Relaxed structures from a DFT study of the etch step (*Ge)2(*GeH)SiH + HCl(g) → (*Ge)2SiHCl + *GeH2 (HCl breaking the Si-Ge dimer bond) on Si0.5Ge0.5(100)-(2×1), with one H on each dimer atom

They can include metastable forms and reference structures, such as a clean host or a free molecule. Learned potentials proposed many of the starting structures, and made any amorphous part.

A slab (ClGe28H25Si28), relaxed in r2SCAN+rVV10 with the first 32 atoms held:
82
Lattice="11.0667 0 0 0 11.0667 0 0 0 25" pbc="T T F"
H 3.598 0.842 6.015
H 9.121 0.841 6.005
H 4.704 1.916 6.021
H 10.257 1.954 6.036
H 0.807 3.582 6.037
H 6.372 3.599 6.016
H 1.93 4.685 6.029
H 7.483 4.721 6.046
H 9.133 6.326 6.044
H 3.584 6.371 6
H 4.724 7.489 6.036
H 10.237 7.505 6.044
H 0.831 9.102 6.049
H 6.342 9.119 6.042
H 1.928 10.234 6.016
H 7.467 10.225 6.018
Ge 2.767 0 6.959
Ge 8.3 0 6.959
Si 0 2.767 6.959
Ge 5.533 2.767 6.959
Ge 2.767 5.533 6.959
Si 8.3 5.533 6.959
Si 0 8.3 6.959
Si 5.533 8.3 6.959
Si 1.383 1.383 8.343
Ge 6.917 1.383 8.343
Si 4.15 4.15 8.343
Ge 9.683 4.15 8.343
Si 1.383 6.917 8.343
Si 6.917 6.917 8.343
Ge 4.15 9.683 8.343
Ge 9.683 9.683 8.343
Si 2.725 2.806 9.674
Si 0.054 5.51 9.704
Ge 5.554 5.526 9.722
Ge 2.733 8.286 9.741
Si 8.255 8.306 9.69
Si 5.549 11.047 9.713
Ge 0.006 0.024 9.759
Ge 8.325 2.762 9.785
Ge 4.117 1.382 10.984
Ge 9.664 6.898 10.982
Si 1.371 4.126 11.137
Si 6.961 4.19 11.106
Si 1.368 9.672 11.102
Si 9.716 1.4 11.178
Ge 4.162 6.921 11.172
Ge 6.902 9.671 11.172
Ge 5.539 2.78 12.361
Si 8.321 5.59 12.425
Ge 10.999 8.285 12.432
Si 2.763 11.049 12.355
Si 0.027 2.734 12.544
Ge 8.351 0.031 12.596
Ge 2.757 5.508 12.581
Si 5.503 8.294 12.607
Si 1.457 1.285 13.813
Si 4.076 9.769 13.832
Ge 6.833 1.442 13.922
Ge 4.229 4.082 13.936
Ge 9.649 4.19 13.859
Si 6.948 6.876 13.851
Ge 1.323 6.976 13.94
Si 9.744 9.663 13.914
Si 4.999 0.454 15.095
Ge 3.266 2.175 15.127
Si 6.061 5.083 15.116
Ge 2.263 8.886 15.139
Si 0.503 10.601 15.075
Ge 7.77 3.322 15.172
Si 0.216 5.291 15.204
Ge 8.205 8.389 15.214
H 1.262 4.258 15.443
H 7.189 9.382 15.799
H 8.871 7.683 16.389
H 5.34 0.054 16.491
H 5.712 5.481 16.511
H 0.167 11.019 16.468
H 2.847 2.508 16.567
H 8.171 2.974 16.613
H 2.664 8.551 16.583
Cl 10.658 5.801 17.112

A slab (ClGe28H25Si28), relaxed in r2SCAN+rVV10 with the first 32 atoms held:
82
Lattice="11.0667 0 0 0 11.0667 0 0 0 25" pbc="T T F"
H 3.598 0.842 6.015
H 9.121 0.841 6.006
H 4.704 1.916 6.021
H 10.257 1.954 6.036
H 0.807 3.582 6.037
H 6.372 3.599 6.017
H 1.93 4.685 6.029
H 7.483 4.721 6.046
H 9.133 6.326 6.044
H 3.584 6.371 6
H 4.724 7.488 6.036
H 10.237 7.505 6.044
H 0.831 9.102 6.049
H 6.342 9.119 6.042
H 1.928 10.234 6.017
H 7.467 10.225 6.018
Ge 2.767 0 6.959
Ge 8.3 0 6.959
Si 0 2.767 6.959
Ge 5.533 2.767 6.959
Ge 2.767 5.533 6.959
Si 8.3 5.533 6.959
Si 0 8.3 6.959
Si 5.533 8.3 6.959
Si 1.383 1.383 8.343
Ge 6.917 1.383 8.343
Si 4.15 4.15 8.343
Ge 9.683 4.15 8.343
Si 1.383 6.917 8.343
Si 6.917 6.917 8.343
Ge 4.15 9.683 8.343
Ge 9.683 9.683 8.343
Si 2.725 2.806 9.674
Si 0.054 5.509 9.704
Ge 5.553 5.526 9.722
Ge 2.733 8.286 9.741
Si 8.254 8.306 9.691
Si 5.549 11.046 9.714
Ge 0.005 0.024 9.759
Ge 8.325 2.762 9.785
Ge 4.117 1.382 10.984
Ge 9.664 6.898 10.983
Si 1.371 4.126 11.136
Si 6.961 4.19 11.107
Si 1.367 9.672 11.102
Si 9.716 1.4 11.178
Ge 4.162 6.922 11.172
Ge 6.902 9.67 11.174
Ge 5.539 2.779 12.362
Si 8.321 5.59 12.426
Ge 10.999 8.285 12.432
Si 2.763 11.049 12.356
Si 0.027 2.733 12.543
Ge 8.352 0.031 12.596
Ge 2.757 5.507 12.581
Si 5.503 8.293 12.608
Si 1.457 1.285 13.813
Si 4.076 9.769 13.833
Ge 6.833 1.442 13.923
Ge 4.229 4.082 13.936
Ge 9.65 4.189 13.857
Si 6.948 6.875 13.853
Ge 1.324 6.975 13.938
Si 9.745 9.662 13.916
Si 4.997 0.455 15.096
Ge 3.265 2.176 15.127
Si 6.062 5.082 15.117
Ge 2.263 8.885 15.139
Si 0.504 10.601 15.076
Ge 7.772 3.321 15.172
Si 0.206 5.302 15.206
Ge 8.179 8.414 15.212
H 1.247 4.272 15.481
H 7.143 9.432 15.717
H 8.795 7.757 16.44
H 5.336 0.058 16.492
H 5.712 5.478 16.513
H 0.169 11.019 16.469
H 2.846 2.509 16.567
H 8.173 2.973 16.613
H 2.664 8.549 16.583
Cl 10.611 5.848 17.092
